Relaxed structures: amorphous Al84Mg16 oxide

A learned potential made each cell by melting and quenching, and DFT then relaxed it at 0 K.

A cell of the glass, with its volume free (Al34Mg7O58), relaxed in r2SCAN+rVV10:
99
Lattice="10.2629 0 0 0 10.2629 0 0 0 10.2629" pbc="T T T"
O 6.486 3.259 0.139
O 9.869 2.317 0.273
Al 0.222 8.233 0.335
Mg 7.877 2.006 0.4
O 8.902 7.292 0.402
O 8.13 0.057 0.53
O 2.631 0.845 0.49
Mg 6.67 8.794 0.523
O 4.429 4.289 0.628
Al 0.126 3.955 0.665
Al 2.798 4.902 0.797
O 5.633 7.086 0.924
O 5.293 10.198 0.927
O 0.948 7.01 1.383
O 1.811 3.552 1.538
Al 5.589 3.385 1.723
O 0.117 9.498 1.673
Al 2.612 1.997 1.871
Al 9.506 6.517 2
O 9.579 4.744 2.058
O 3.272 5.966 2.22
Al 8.738 10.088 2.163
O 6.857 2.007 2.383
O 4.299 2.22 2.412
Al 5.008 6.31 2.361
Al 5.694 0.621 2.451
O 7.101 9.563 2.766
O 5.757 4.804 2.945
Al 1.946 6.855 2.964
O 8.304 7.233 3.048
O 1.581 1.209 3.15
O 2.527 8.602 3.072
Al 1.109 9.71 3.148
O 9.12 0.942 3.448
O 0.325 6.38 3.609
O 5.299 7.6 3.632
Al 7.031 8.123 3.809
O 4.782 0.157 3.876
Al 9.811 4.705 3.936
Al 4.043 8.87 4.03
Al 7.64 2.051 4.112
Al 0.217 2.114 4.17
O 8.969 3.192 4.17
O 10.258 8.973 4.271
O 1.052 3.776 4.425
Mg 4.213 1.973 4.554
O 6.111 2.768 4.743
Al 5.495 4.364 4.667
O 2.529 6.322 4.7
Al 9.568 7.376 4.805
O 3.842 3.966 5.015
O 8.931 5.685 5.182
Al 2.29 4.654 5.308
O 7.883 8.234 5.369
Mg 9.13 10.145 5.441
O 0.425 1.16 5.633
O 3.363 8.848 5.599
O 7.669 1.123 5.701
Al 2.278 7.542 5.925
O 6.121 5.421 5.958
O 3.237 1.646 6.297
O 0.556 7.518 6.283
Al 7.89 5.237 6.484
Al 1.676 0.941 6.789
O 5.671 7.985 6.935
Al 7.399 2.192 7.062
O 8.359 3.676 7.052
O 1.815 4.706 7.087
Al 5.049 6.382 7.062
Al 7.427 8.222 7.213
O 3.228 6.82 7.293
O 9.014 9.31 7.3
Mg 4.023 9.066 7.492
O 1.81 9.607 7.503
Al 4.381 1.983 7.596
O 5.883 2.852 7.678
O 8.111 6.545 7.697
Al 0.353 8.631 7.72
O 1.084 2.014 8.173
Al 2.045 3.455 8.312
O 4.442 0.508 8.428
O 8.2 1.464 8.518
Mg 9.461 3.02 8.538
Al 1.952 6.033 8.469
O 3.7 3.22 8.647
O 5.324 5.685 8.668
O 0.497 7.112 8.84
O 7.189 8.842 8.892
Al 8.48 10.032 8.987
Al 9.055 6.301 9.178
Al 5.294 3.938 9.266
O 4.011 8.545 9.444
O 10.257 9.522 9.381
O 1.455 4.484 9.609
O 9.254 4.668 9.627
Al 4.566 6.941 9.804
Mg 0.86 0.938 9.933
O 2.99 6.227 9.875
Al 4.022 10.199 10.028

A cell of the glass, with its volume free (Al34Mg6O57), relaxed in r2SCAN+rVV10:
97
Lattice="10.2406 0 0 0 10.2406 0 0 0 10.2406" pbc="T T T"
O 9.398 3.703 0.12
O 8.595 8.979 0.206
Al 5.676 5.115 0.3
O 2.666 9.957 0.345
O 5.755 9.632 0.408
Al 9.404 2.044 0.501
O 4.008 4.744 0.719
O 7.761 1.588 0.777
Al 1.485 1.015 1.043
O 2.543 2.477 1.032
O 1.305 5.112 1.168
Al 5.697 8.089 1.249
O 5.052 2.441 1.316
O 2.036 7.764 1.254
O 6.959 4.475 1.366
Mg 8.816 5.178 1.598
Al 6.73 2.729 1.669
O 0.225 2.083 1.896
Al 8.674 8.547 1.912
Al 2.765 9.324 2.087
Al 1.116 3.592 2.179
Al 1.191 6.568 2.191
O 4.247 8.208 2.319
O 1.084 9.949 2.282
O 7.073 7.837 2.386
O 9.769 7.235 2.529
Al 3.729 2.366 2.56
O 3.422 0.617 2.684
O 8.74 9.925 3.053
O 10.093 4.557 3.185
O 2.499 3.572 3.285
O 7.274 2.338 3.351
O 2.33 6.361 3.635
Al 0.16 0.042 3.72
Al 7.482 0.655 3.863
Al 3.644 7.561 3.89
O 6.083 9.87 3.858
O 4.684 2.397 4.101
Al 6.543 8.213 4.074
Mg 4.372 0.377 4.37
O 6.817 5.041 4.508
Al 2.513 4.781 4.557
O 5.188 7.195 4.578
Mg 9.544 7.424 4.553
O 3.089 9.036 4.649
O 0.097 1.395 4.725
Al 7.113 3.381 4.817
O 0.393 8.944 4.86
Al 9.867 4.436 4.964
O 7.836 8.201 5.261
O 4.053 4.771 5.398
Al 5.537 5.704 5.46
O 7.678 0.872 5.635
O 8.712 3.26 5.577
O 9.21 5.911 5.647
Al 4.405 2.914 5.74
O 1.237 4.367 5.683
Al 1.806 8.891 5.896
Al 9.369 1.658 6.123
O 4.845 0.913 6.239
O 6.08 3.266 6.352
O 1.94 7.248 6.414
O 2.949 2.669 6.634
Al 8.169 9.016 6.809
Al 6.422 0.82 6.94
Al 7.967 6.104 6.876
O 6.196 6.368 6.963
O 1.832 10.098 7.23
O 9.326 0.023 7.278
Mg 3.367 0.983 7.432
O 0.301 2.279 7.445
Al 1.599 3.572 7.378
O 6.672 9.438 7.712
O 8.596 7.553 7.775
Al 1.405 6.659 7.901
Al 6.736 3.438 8.035
O 8.033 4.675 7.992
Al 0.498 0.619 8.109
O 0.58 5.107 8.105
O 7.161 1.747 8.25
Mg 5.53 7.713 8.35
O 0.766 8.085 8.921
O 3.908 8.752 8.852
O 2.581 3.714 8.973
O 4.236 1.431 9.099
Al 9.401 4.845 9.105
O 2.665 6.506 9.142
O 5.558 3.918 9.211
Al 9.322 7.794 9.387
Mg 7.287 0.217 9.681
Al 2.401 8.195 9.769
O 0.312 0.946 9.85
Al 4.293 10.148 9.869
Al 4.023 2.972 10.031
Al 2.528 5.067 10.106
O 9.133 6.25 10.143
O 5.805 6.856 10.223

A cell of the glass, with its volume free (Al34Mg7O58), relaxed in r2SCAN+rVV10:
99
Lattice="10.1646 0 0 0 10.1646 0 0 0 10.1646" pbc="T T T"
O 8.769 9.85 0.036
Al 0.682 3.413 0.108
Al 5.213 1.288 0.284
O 2.419 2.957 0.269
O 5.846 6.664 0.347
O 1.973 9.608 0.33
Al 2.221 1.186 0.642
Al 3.763 3.993 0.776
O 0.451 1.689 0.907
O 5.699 9.953 1.007
Al 9.607 6.113 1.066
O 5.044 2.782 1.242
Al 9.585 0.316 1.444
Al 1.411 8.263 1.493
O 7.993 3.002 1.615
O 0.145 4.321 1.69
Al 6.434 6.388 1.977
O 8.204 6.564 2.116
O 0.809 6.636 2.201
O 2.909 1.266 2.333
Al 6.419 3.283 2.288
O 0.109 9.139 2.319
O 2.964 4.39 2.352
Al 5.903 9.246 2.548
O 2.819 8.408 2.579
Al 9.471 3.011 2.739
O 5.801 4.889 2.74
Al 1.414 5.124 2.8
O 7.58 9.306 2.938
O 5.593 7.56 2.993
O 9.273 1.231 3.104
Al 2.722 2.799 3.243
Al 3.106 9.926 3.277
Mg 9.071 7.869 3.384
O 1.023 2.882 3.61
O 4.832 9.971 3.746
O 6.364 2.536 3.854
Al 8.225 0.208 4.074
O 8.8 3.812 4.298
Al 4.935 4.588 4.364
O 3.915 3.098 4.473
Mg 0.587 1.205 4.614
O 1.279 5.36 4.563
Al 4.91 7.682 4.636
O 4.001 6.094 4.746
O 2.276 0.262 4.773
Mg 5.04 1.447 4.807
O 9.268 9.291 5.09
Al 7.398 3.072 5.239
Al 9.799 4.996 5.203
O 9.048 6.63 5.232
O 7.669 1.149 5.402
O 6.288 4.65 5.513
Al 2.43 6.279 5.621
O 1.488 7.82 5.74
O 6.339 8.039 5.655
O 3.988 8.489 5.917
Al 2.445 9.266 6.097
Mg 7.136 6.392 6.209
Al 9.958 7.806 6.316
O 10.034 1.369 6.441
Al 8.779 0.1 6.609
O 5.03 0.746 6.67
O 10.06 4.219 6.716
Al 5.503 9.064 6.905
O 7.112 2.879 7.021
O 2.546 5.735 7.276
Al 0.33 2.688 7.431
O 7.214 9.934 7.496
Al 6.449 1.376 7.552
O 4.504 3.404 7.585
Al 6.077 4.323 7.633
O 7.874 5.322 7.591
O 9.716 9.085 7.565
Mg 3.481 1.586 7.671
O 2.017 2.828 7.738
O 0.07 6.685 7.722
O 2.496 9.971 7.655
O 5.594 6.156 7.852
Al 3.036 4.253 8.124
Al 9.513 5.069 8.265
O 4.973 8.764 8.626
Al 1.525 6.546 8.763
O 9.617 3.024 8.96
O 7.767 7.692 9.071
Al 3.208 9.311 9.144
Al 7.143 6.009 9.205
Al 4.578 6.745 9.188
Al 9.325 8.46 9.191
O 6.502 1.483 9.306
O 1.048 4.926 9.306
O 2.927 7.516 9.265
O 6.444 4.298 9.404
O 3.713 0.928 9.631
O 3.732 5.109 9.62
Mg 6.842 9.368 9.554
Mg 7.806 3.039 9.791
O 8.743 5.367 9.914
O 0.363 7.486 10.152

A cell of the glass, with its volume free (Al34Mg6O57), relaxed in r2SCAN+rVV10:
97
Lattice="10.177 0 0 0 10.177 0 0 0 10.177" pbc="T T T"
O 2.728 9.255 0.09
Al 1.851 5.719 0.204
O 5.299 8.052 0.282
O 3.631 5.83 0.421
Al 1.065 8.65 0.514
Mg 9.119 0.945 0.898
O 10.016 2.692 0.932
O 4.752 0.602 1.103
Al 6.502 0.874 1.107
Al 4.151 9.09 1.145
O 7.473 9.617 1.194
Al 3.385 1.766 1.428
O 6.356 5.127 1.462
Al 4.594 4.94 1.733
O 1.17 5.307 1.792
O 8.859 5.295 1.897
O 4.286 3.139 2.097
Al 10.019 3.922 2.111
O 0.587 8.218 2.135
Al 9.978 6.598 2.516
O 2.362 0.913 2.579
O 6.894 1.706 2.56
O 3.567 8.722 2.729
O 9.744 0.648 2.766
Al 7.449 4.752 2.963
O 8.605 7.685 3.025
O 4.021 5.881 3.185
Al 9.564 9.114 3.335
Al 5.49 2.402 3.443
O 0.959 3.304 3.43
Al 0.967 1.544 3.523
O 8.664 3.399 3.456
Mg 2.104 4.956 3.709
Al 8.287 1.484 3.831
O 5.967 4.053 3.785
O 5.85 8.496 3.916
O 4.724 0.873 4.042
Al 4.29 7.613 3.968
Al 3.205 10.093 3.993
O 0.347 5.984 4.143
Al 7.366 7.723 4.237
O 7.452 5.914 4.33
O 7.956 9.839 4.258
Al 6.197 10.171 4.675
O 3.47 3.831 4.806
O 0.324 8.72 4.831
O 6.803 1.873 4.922
Al 4.86 4.926 4.872
O 2.084 1.133 5.004
O 9.748 1.679 4.982
Al 9.832 3.491 4.99
O 3.409 8.728 5.199
O 4.704 6.583 5.441
Al 0.513 7.084 5.54
Al 2.467 2.759 5.766
Mg 0.556 0.109 5.958
O 1.055 3.806 5.976
O 8.431 4.074 6.029
Al 8.157 5.854 5.982
O 7.528 7.559 6.054
Al 6.99 3.064 6.167
O 2.003 6.644 6.261
O 5.766 4.317 6.415
O 6.264 9.927 6.411
Al 3.553 7.369 6.534
O 9.621 6.379 6.827
Al 7.688 8.99 7.015
O 9.261 9.676 7.177
Mg 2.003 4.932 7.326
O 2.99 2.967 7.4
O 7.034 2.104 7.628
O 1.614 0.035 7.756
O 3.757 5.776 7.882
Al 6.12 0.592 7.957
Al 5.15 4.703 8.03
O 3.892 8.208 8.077
O 4.417 0.729 8.422
Al 10.165 0.252 8.45
O 9.729 1.95 8.501
Al 3.082 9.69 8.542
O 6.993 9.346 8.648
Al 3.802 2.371 8.784
Mg 9.699 6.088 8.84
Al 8.17 2.705 8.909
O 5.997 5.97 8.944
O 1.158 4.74 9.095
O 5.081 3.424 9.176
O 8.275 4.439 9.163
Al 4.472 6.877 9.253
Mg 0.908 2.889 9.536
O 1.023 7.155 9.805
O 8.16 7.051 9.954
O 7.446 1.699 10.113
O 2.647 2.157 10.084
Al 7.276 5.522 10.136
O 10.154 9.845 10.065
Al 7.105 8.43 10.172

A cell of the glass, with its volume free (Al34Mg7O58), relaxed in r2SCAN+rVV10:
99
Lattice="10.3654 0 0 0 10.3654 0 0 0 10.3654" pbc="T T T"
Al 8.195 5.771 0.196
O 9.888 8.493 0.173
Al 1.147 9.648 0.223
Al 10.364 4.01 0.333
Mg 5.262 4.362 0.462
Al 8.157 8.674 0.485
O 2.687 0.377 0.599
Al 9.432 1.306 0.583
O 3.633 5.429 0.64
Al 0.487 7.134 0.849
O 7.414 7.123 0.868
O 9.794 5.575 0.951
O 2.008 8.218 0.986
Al 3.988 9.607 1.121
Al 4.366 2.075 1.326
O 0.325 0.357 1.371
O 10.031 2.789 1.505
O 4.853 8.116 1.611
O 5.164 0.516 1.731
O 8.025 1.368 1.729
Al 4.116 6.531 1.854
O 7.409 9.197 2.023
O 5.421 3.265 2.078
Al 1.855 0.956 2.212
O 2.867 2.411 2.203
Al 6.486 7.605 2.41
Al 6.757 0.375 2.495
O 5.647 5.907 2.532
O 0.296 7.577 2.605
Al 8.812 2.584 2.808
Al 1.989 8.159 2.902
O 2.75 9.822 2.854
O 7.898 4.012 2.963
O 2.911 6.637 3.071
Al 6.137 4.323 3.319
O 7.779 7.074 3.619
Mg 3.199 3.348 3.838
Al 9.398 7.747 3.765
O 1.312 1.191 3.973
O 6.941 0.454 4.28
O 9.265 1.92 4.403
Mg 8.797 5.065 4.356
O 5.489 8.092 4.401
O 4.855 3.932 4.54
O 9.319 9.267 4.564
O 0.268 4.162 4.69
O 2.162 8.478 4.71
Al 2.328 10.276 4.712
Mg 3.717 7.003 4.795
Al 8.579 0.41 4.991
O 6.933 5.085 4.986
O 9.891 6.643 5.062
Al 6.586 6.862 5.087
O 3.907 0.568 5.232
Al 0.637 2.44 5.151
Mg 5.566 9.889 5.402
O 2.39 2.919 5.587
Al 0.78 5.535 5.714
Al 5.632 4.409 6.106
O 5.019 6.178 6.149
O 2.249 6.439 6.064
Al 3.636 1.945 6.303
Mg 9.135 8.355 6.311
O 1.446 10.061 6.378
O 7.513 7.379 6.498
Al 1.765 8.21 6.458
O 8.844 0.015 6.831
O 0.266 2.01 6.887
O 4.974 2.949 6.937
O 0.203 5.134 7.325
O 0.267 7.931 7.407
O 6.169 10.046 7.376
O 3.304 8.363 7.476
Al 0.237 0.381 7.598
O 6.905 4.643 7.552
Al 4.119 6.715 7.605
O 3.647 1.114 7.902
Al 7.144 6.377 7.873
Mg 0.491 3.425 8.117
Al 7.749 0.38 8.28
O 3.535 5.305 8.335
Al 10.338 6.513 8.364
Al 5.075 2.058 8.483
O 5.684 7.21 8.498
Al 3.092 9.916 8.475
O 6.905 1.966 8.598
Al 5.803 8.954 8.738
Al 7.592 3.592 8.835
O 8.611 6.438 8.914
O 1.357 10.027 8.877
O 9.324 0.8 9.242
O 9.276 3.573 9.345
O 7.34 9.424 9.496
O 4.391 9.467 9.641
Al 2.52 5.199 9.684
O 1.164 6.413 9.673
O 1.481 3.788 9.818
O 4.628 2.658 10.035
O 7.035 4.548 10.205

A cell of the glass, with its volume free (Al34Mg6O57), relaxed in r2SCAN+rVV10:
97
Lattice="10.2774 0 0 0 10.2774 0 0 0 10.2774" pbc="T T T"
O 3.575 6.338 0.133
O 6.032 7.497 0.164
O 1.824 1.676 0.39
Al 7.392 4.612 0.356
O 0.853 9.177 0.422
Mg 5.083 0.207 0.648
Al 3.973 4.67 0.603
O 5.694 4.212 0.842
O 3.667 9.082 0.756
O 6.706 1.491 0.926
Al 4.478 7.58 1.081
Mg 0.138 7.404 1.184
O 4.18 1.93 1.382
O 9.737 0.942 1.539
O 8.493 3.706 1.612
O 7.559 6.056 1.635
Al 7.118 7.793 1.556
Al 2.188 9.317 1.607
O 8.741 8.435 1.7
Al 5.728 2.679 1.822
O 2.99 4.194 1.928
O 6.024 9.183 1.977
Al 2.504 2.217 2.076
O 0.066 5.697 2.157
Al 9.635 2.467 2.395
O 0.964 3.105 2.542
O 1.595 7.891 2.466
Al 1.497 4.815 2.63
Al 8.734 5.249 2.617
O 4.645 6.847 2.622
Al 9.12 9.906 2.589
O 2.35 0.437 2.687
O 7.811 0.171 3.62
O 5.993 3.004 3.56
Al 6.195 9.904 3.583
O 0.039 9.676 3.882
O 9.239 2.274 4.052
Al 1.29 8.461 4.086
O 4.929 0.694 4.249
O 3.089 2.321 4.173
Al 4.481 7.571 4.159
Al 3.141 0.398 4.301
O 8.34 5.036 4.28
O 1.938 5.224 4.264
O 3.108 8.78 4.365
Mg 7.7 3.206 4.466
O 5.977 8.465 4.553
Al 4.884 2.465 4.859
Al 2.517 3.759 5.014
Mg 9.259 0.615 5.075
O 0.651 7.674 5.503
O 4.138 3.981 5.694
O 4.193 6.855 5.715
O 7.812 7.205 5.838
O 2.519 0.238 5.976
Al 8.08 5.481 5.965
Mg 1.256 5.904 6.017
Al 6.72 8.604 6.226
O 8.303 9.611 6.248
O 1.255 3.82 6.254
Al 9.385 7.899 6.389
O 5.799 2.162 6.535
O 8.413 3.537 6.476
Mg 3.445 8.743 6.483
O 6.45 4.893 6.619
Al 4.7 5.444 6.583
O 10.213 1.432 6.685
O 5.234 9.496 6.8
Al 10.058 3.142 6.941
O 9.615 5.978 6.942
Al 1.523 0.9 7.214
Al 6.899 3.335 7.408
O 2.722 5.469 7.521
Al 5.443 0.712 7.632
O 2.395 2.245 7.921
O 9.824 8.617 7.955
Al 2.053 3.95 8.137
O 7.218 8.343 8.09
Al 8.419 9.783 8.086
O 5.087 6.32 8.184
O 2.597 8.067 8.153
O 7.042 0.708 8.325
O 0.226 4.045 8.528
O 1.329 0.035 8.681
Al 9.724 5.697 8.714
Al 3.393 6.634 8.685
Al 6.605 6.957 8.886
Al 1.047 8.524 8.931
O 4.514 0.96 9.095
O 7.357 3.266 9.151
O 7.969 5.769 9.287
O 9.127 0.669 9.386
Al 3.174 1.981 9.546
O 3.296 3.794 9.509
O 0.504 6.798 9.567
Al 7.635 1.588 9.739
Al 0.434 0.608 10.22
